Relaxed structures: I41/amd YSi2(001) on Im-3m Ir3Ge7(100)

5 cells of YSi2(001) on 1 of Ir3Ge7(100), with [120] along [001]; the film is strained by −1.9% and −1.9% in the plane and +2.6% along its normal. The learned potential PET-MAD placed the film on the substrate, for up to three pairs of terminations. DFT then relaxed up to 6 Å on each side of the interface, with the rest of the substrate held and the rest of the film rigid, and the same atoms of each slab alone.

The interface (42 Ge, 18 Ir, 40 Si and 20 Y atoms), relaxed in r2SCAN+rVV10:
120
Lattice="8.6742 0 0 0 8.6742 0 0 0 40.32" pbc="T T F"
Ge 8.178 4.308 6.51
Ge 1.31 1.341 7.32
Ge 7.232 1.348 7.316
Ge 7.206 7.249 7.324
Ge 1.312 7.273 7.327
Ge 1.755 4.296 7.744
Ir 4.127 4.261 7.79
Ge 4.233 1.896 8.087
Ge 4.233 6.633 8.296
Ge 6.475 4.301 8.566
Ir 8.572 2.919 8.891
Ir 8.575 5.707 8.889
Ir 2.879 8.641 8.888
Ir 5.673 8.643 8.869
Ge 7.151 1.426 10.227
Ge 1.432 1.483 10.2
Ge 1.416 7.154 10.208
Ge 7.171 7.215 10.236
Ir 4.408 4.361 10.295
Ge 0.019 4.317 10.958
Ge 4.291 8.67 10.955
Ge 2.927 2.925 11.622
Ge 2.918 5.751 11.644
Ir -0.001 -0.001 11.748
Ge 5.767 2.902 11.682
Ge 5.777 5.775 11.695
Ge 2.168 0 13.13
Ge 6.506 0 13.13
Ir 4.337 1.389 13.13
Ge 0 2.168 13.13
Ir 1.389 4.337 13.13
Ir 7.285 4.337 13.13
Ge 0 6.506 13.13
Ir 4.337 7.285 13.13
Ir 0.012 8.668 14.511
Ge 2.939 2.924 14.594
Ge 5.738 2.923 14.602
Ge 2.892 5.794 14.554
Ge 5.785 5.79 14.563
Ge 4.341 0.035 15.324
Ge 8.672 4.288 15.279
Ge 1.508 1.403 16.009
Ge 7.185 1.407 15.987
Ge 1.443 7.192 16.026
Ge 7.285 7.163 16.005
Ir 4.338 4.449 16.091
Ir 8.67 2.857 17.413
Ge 2.205 4.242 17.407
Ge 6.456 4.196 17.441
Ir 2.93 8.597 17.439
Ir 5.793 8.571 17.38
Ir 0.031 5.64 17.452
Ge 4.363 6.509 17.616
Ge 4.383 1.711 18.474
Ge 7.268 1.29 18.866
Ge 1.506 1.4 18.886
Ir 4.296 4.214 18.896
Ge 7.087 6.998 18.889
Ge 1.618 7.011 18.953
Ge 8.629 4.179 19.564
Si 2.382 3.443 20.195
Si 6.251 4.859 20.201
Si 3.631 6.123 20.318
Si 0.023 8.405 20.301
Si 5.343 1.231 20.725
Y 2.701 0.388 21.692
Y 7.786 2.1 21.909
Y 0.989 5.576 21.931
Y 6.117 7.3 21.87
Y 4.425 3.779 22.136
Si 1.781 2.92 22.768
Si 3.543 6.47 22.841
Si 0.101 8.194 22.752
Si 7.03 4.718 22.891
Si 5.234 1.169 23.071
Si 7.084 0.291 24.207
Si 3.43 2.05 24.239
Si 0.097 3.804 24.226
Si 5.27 5.612 24.219
Si 1.808 7.348 24.187
Y 2.679 4.689 25.429
Y 0.919 1.208 25.482
Y 6.139 2.942 25.459
Y 7.905 6.421 25.468
Y 4.404 8.138 25.501
Si 7.016 0.345 26.638
Si 3.546 2.08 26.638
Si 0.076 3.815 26.638
Si 5.281 5.55 26.638
Si 1.811 7.285 26.638
Si 2.676 0.348 27.952
Si 7.881 2.083 27.952
Si 4.411 3.817 27.952
Si 0.941 5.552 27.952
Si 6.146 7.287 27.952
Y 5.278 1.215 29.083
Y 1.808 2.95 29.083
Y 7.013 4.685 29.083
Y 3.543 6.42 29.083
Y 0.073 8.155 29.083
Si 2.675 0.349 30.286
Si 7.88 2.084 30.286
Si 4.41 3.819 30.286
Si 0.94 5.554 30.286
Si 6.145 7.288 30.286
Si 0.943 1.223 31.578
Si 6.148 2.958 31.578
Si 2.678 4.692 31.578
Si 7.883 6.427 31.578
Si 4.413 8.162 31.578
Y 7.015 0.354 32.755
Y 3.545 2.089 32.755
Y 0.075 3.824 32.755
Y 5.28 5.559 32.755
Y 1.81 7.293 32.755
Si 0.942 1.219 33.878
Si 6.147 2.954 33.878
Si 2.677 4.689 33.878
Si 7.882 6.423 33.878
Si 4.412 8.158 33.878

The strained slab of I41/amd YSi2(001) alone (40 Si and 20 Y atoms), relaxed in r2SCAN+rVV10:
60
Lattice="8.6742 0 0 0 8.6742 0 0 0 26.88" pbc="T T F"
Si 6.083 0.855 6.859
Si 0.879 2.59 6.859
Si 4.348 4.325 6.859
Si 7.818 6.06 6.859
Si 2.613 7.795 6.859
Y 3.481 1.723 8.005
Y 6.95 3.458 8.005
Y 1.746 5.192 8.005
Y 5.216 6.927 8.005
Y 0.011 8.662 8.005
Si 6.083 0.856 9.148
Si 0.879 2.59 9.148
Si 4.349 4.325 9.148
Si 7.818 6.06 9.148
Si 2.614 7.795 9.148
Si 1.746 0.855 10.422
Si 5.215 2.59 10.422
Si 0.011 4.325 10.422
Si 3.481 6.06 10.423
Si 6.95 7.795 10.422
Y 7.817 1.723 11.603
Y 2.613 3.458 11.603
Y 6.082 5.192 11.603
Y 0.878 6.927 11.603
Y 4.348 8.662 11.603
Si 1.746 0.856 12.78
Si 5.216 2.591 12.78
Si 0.011 4.326 12.78
Si 3.481 6.061 12.78
Si 6.95 7.796 12.78
Si 3.483 1.721 14.093
Si 6.953 3.456 14.093
Si 1.748 5.191 14.093
Si 5.218 6.926 14.093
Si 0.013 8.661 14.093
Y 6.086 0.853 15.224
Y 0.881 2.588 15.224
Y 4.351 4.323 15.224
Y 7.82 6.058 15.224
Y 2.616 7.792 15.224
Si 3.485 1.72 16.428
Si 6.954 3.455 16.428
Si 1.75 5.19 16.428
Si 5.219 6.925 16.428
Si 0.015 8.659 16.428
Si 7.828 1.723 17.719
Si 2.623 3.458 17.719
Si 6.093 5.193 17.719
Si 0.888 6.928 17.719
Si 4.358 8.663 17.719
Y 1.755 0.855 18.897
Y 5.224 2.59 18.897
Y 0.02 4.325 18.897
Y 3.49 6.06 18.897
Y 6.959 7.795 18.897
Si 7.824 1.722 20.019
Si 2.62 3.457 20.019
Si 6.089 5.192 20.019
Si 0.885 6.927 20.019
Si 4.354 8.662 20.019

The interface (42 Ge, 18 Ir, 40 Si and 20 Y atoms), relaxed in r2SCAN+rVV10:
120
Lattice="8.6742 0 0 0 8.6742 0 0 0 40.32" pbc="T T F"
Ge 2.939 2.933 6.871
Ge 5.723 2.949 6.882
Ge 2.955 5.711 6.875
Ge 5.745 5.734 6.869
Ir 0.002 8.661 7.354
Ge 8.67 2.367 7.731
Ge 8.673 6.282 7.692
Ge 2.38 8.668 7.714
Ge 6.299 8.667 7.726
Ir 4.339 1.39 8.429
Ir 1.391 4.332 8.424
Ir 7.281 4.333 8.432
Ir 4.335 7.276 8.424
Ge 2.863 2.857 9.76
Ge 5.809 2.861 9.76
Ge 2.865 5.802 9.755
Ge 5.81 5.807 9.758
Ir 8.672 0.003 9.86
Ge 0 4.331 10.502
Ge 4.337 8.667 10.501
Ge 1.425 1.42 11.212
Ge 7.246 1.424 11.212
Ge 1.423 7.246 11.205
Ge 7.25 7.247 11.207
Ir 4.337 4.338 11.282
Ir 2.948 0 12.671
Ir 5.726 0 12.671
Ge 4.337 2.168 12.671
Ir 0 2.948 12.671
Ge 2.168 4.337 12.671
Ge 6.506 4.337 12.671
Ir 0 5.726 12.671
Ge 4.337 6.506 12.671
Ge 1.444 1.445 14.109
Ge 7.233 1.442 14.107
Ir 4.338 4.337 14.059
Ge 1.442 7.231 14.106
Ge 7.232 7.23 14.108
Ge 4.338 0 14.832
Ge 0.001 4.337 14.833
Ge 2.888 2.899 15.568
Ge 5.778 2.884 15.562
Ge 2.897 5.79 15.561
Ge 5.788 5.775 15.567
Ir 0.001 0 15.653
Ge 6.488 0.012 17.049
Ir 4.322 1.391 16.985
Ge 0.01 2.182 17.039
Ir 7.282 4.317 16.986
Ir 1.394 4.356 16.988
Ge 8.666 6.492 17.039
Ir 4.355 7.282 16.983
Ge 2.188 8.662 17.05
Ir 0.001 0.001 18.45
Ge 2.792 2.807 18.523
Ge 5.86 2.814 18.522
Ge 2.82 5.858 18.52
Ge 5.886 5.866 18.522
Ge 0 4.336 19.175
Ge 4.341 8.67 19.163
Si 6.781 0.806 19.831
Si 1.896 7.864 19.827
Si 0.735 1.927 19.854
Si 4.34 4.336 19.876
Si 7.95 6.744 19.854
Y 3.385 1.728 21.444
Y 5.304 6.937 21.444
Y 6.968 3.354 21.508
Y 1.721 5.314 21.508
Y 0.007 8.67 21.839
Si 4.344 4.333 22.326
Si 0.917 2.648 22.539
Si 7.774 6.018 22.544
Si 6 0.856 22.571
Si 2.69 7.809 22.575
Si 5.145 2.655 23.836
Si 3.547 6.01 23.837
Si 1.814 0.912 23.888
Si 0.009 4.332 23.912
Si 6.875 7.755 23.889
Y 7.811 1.719 25.079
Y 2.613 3.488 25.138
Y 6.08 5.176 25.139
Y 0.881 6.945 25.08
Y 4.346 8.669 25.168
Si 1.745 0.863 26.303
Si 5.214 2.598 26.303
Si 0.01 4.333 26.303
Si 3.48 6.068 26.303
Si 6.949 7.802 26.303
Si 3.482 1.728 27.616
Si 6.951 3.463 27.616
Si 1.747 5.198 27.616
Si 5.217 6.933 27.616
Si 0.012 8.667 27.616
Y 6.084 0.86 28.747
Y 0.88 2.595 28.747
Y 4.349 4.33 28.747
Y 7.819 6.064 28.747
Y 2.615 7.799 28.747
Si 3.483 1.727 29.951
Si 6.953 3.462 29.951
Si 1.748 5.197 29.951
Si 5.218 6.931 29.951
Si 0.014 8.666 29.951
Si 7.827 1.73 31.242
Si 2.622 3.465 31.242
Si 6.092 5.2 31.242
Si 0.887 6.935 31.242
Si 4.357 8.669 31.242
Y 1.753 0.862 32.42
Y 5.223 2.597 32.42
Y 0.018 4.332 32.42
Y 3.488 6.067 32.42
Y 6.958 7.802 32.42
Si 7.823 1.729 33.542
Si 2.618 3.464 33.542
Si 6.088 5.199 33.542
Si 0.883 6.934 33.542
Si 4.353 8.668 33.542

The interface (42 Ge, 18 Ir, 40 Si and 20 Y atoms), relaxed in r2SCAN+rVV10:
120
Lattice="8.6742 0 0 0 8.6742 0 0 0 40.96" pbc="T T F"
Ge 8.635 4.316 6.783
Ge 4.321 8.561 6.786
Ge 1.362 1.344 7.649
Ge 7.319 1.335 7.646
Ge 1.352 7.304 7.644
Ge 7.302 7.295 7.637
Ir 4.323 4.291 8.241
Ge 4.329 1.902 8.339
Ge 1.932 4.307 8.395
Ge 6.712 4.306 8.468
Ge 4.326 6.678 8.528
Ir 8.666 2.916 9.228
Ir 8.668 5.731 9.218
Ir 2.929 8.653 9.23
Ir 5.739 8.653 9.22
Ge 1.481 1.468 10.569
Ge 7.188 1.46 10.568
Ge 1.467 7.183 10.569
Ge 7.198 7.185 10.571
Ir 4.34 4.349 10.716
Ge 0.002 4.324 11.3
Ge 4.334 8.672 11.303
Ge 2.909 2.906 12.033
Ge 5.765 2.904 12.036
Ge 2.901 5.768 12.043
Ge 5.771 5.767 12.047
Ir 0 8.673 12.109
Ge 2.168 0 13.486
Ge 6.506 0 13.486
Ir 4.337 1.389 13.486
Ge 0 2.168 13.486
Ir 1.389 4.337 13.486
Ir 7.285 4.337 13.486
Ge 0 6.506 13.486
Ir 4.337 7.285 13.486
Ir 0.016 8.67 14.864
Ge 2.945 2.947 14.992
Ge 5.703 2.969 14.98
Ge 2.909 5.783 14.967
Ge 5.755 5.77 14.953
Ge 0.004 4.337 15.607
Ge 4.333 0.03 15.669
Ge 7.183 1.432 16.258
Ge 7.252 7.181 16.339
Ge 1.496 1.421 16.365
Ge 1.451 7.234 16.397
Ir 4.332 4.448 16.569
Ir 0.009 2.911 17.661
Ir 8.667 5.691 17.722
Ir 5.742 8.578 17.708
Ir 2.967 8.661 17.803
Ge 6.483 4.242 17.991
Ge 2.179 4.283 17.954
Ge 4.322 6.465 18.112
Ge 7.235 1.393 18.896
Ge 4.447 1.712 19.086
Ge 1.506 1.502 19.192
Ge 1.617 6.972 19.166
Ge 7.125 7.025 19.191
Ir 4.291 4.22 19.455
Si 0.045 8.534 20.371
Si 2.334 3.583 20.744
Si 5.972 5.267 20.756
Si 4.041 0.09 20.974
Si 7.628 1.872 21.207
Y 3.259 6.192 21.93
Y 4.99 2.662 22.141
Y 8.459 4.375 22.299
Y 6.675 7.874 22.305
Y 1.528 1.068 22.419
Si 2.454 3.618 23.229
Si 5.782 5.284 23.182
Si 0.7 7.026 23.172
Si 4.126 0.116 23.352
Si 7.533 1.788 23.528
Si 8.486 -0.001 24.622
Si 3.294 1.883 24.614
Si 6.662 3.615 24.591
Si 1.572 5.326 24.562
Si 4.934 6.98 24.567
Y 0.646 2.693 25.831
Y 7.59 6.133 25.788
Y 2.392 7.894 25.838
Y 5.852 0.923 25.857
Y 4.122 4.434 25.869
Si 8.458 0.08 27.006
Si 3.254 1.815 27.006
Si 6.723 3.549 27.006
Si 1.519 5.284 27.006
Si 4.989 7.019 27.006
Si 1.521 0.945 28.32
Si 4.991 2.679 28.32
Si 8.46 4.414 28.32
Si 3.256 6.149 28.32
Si 6.726 7.884 28.32
Y 4.124 0.076 29.451
Y 7.593 1.811 29.451
Y 2.389 3.546 29.451
Y 5.859 5.281 29.451
Y 0.654 7.016 29.451
Si 1.522 0.943 30.654
Si 4.992 2.678 30.654
Si 8.462 4.413 30.654
Si 3.257 6.148 30.654
Si 6.727 7.883 30.654
Si 5.866 0.947 31.946
Si 0.661 2.682 31.946
Si 4.131 4.416 31.946
Si 7.601 6.151 31.946
Si 2.396 7.886 31.946
Y 8.467 0.079 33.124
Y 3.262 1.814 33.124
Y 6.732 3.548 33.124
Y 1.528 5.283 33.124
Y 4.997 7.018 33.124
Si 5.862 0.946 34.246
Si 0.657 2.68 34.246
Si 4.127 4.415 34.246
Si 7.597 6.15 34.246
Si 2.392 7.885 34.246
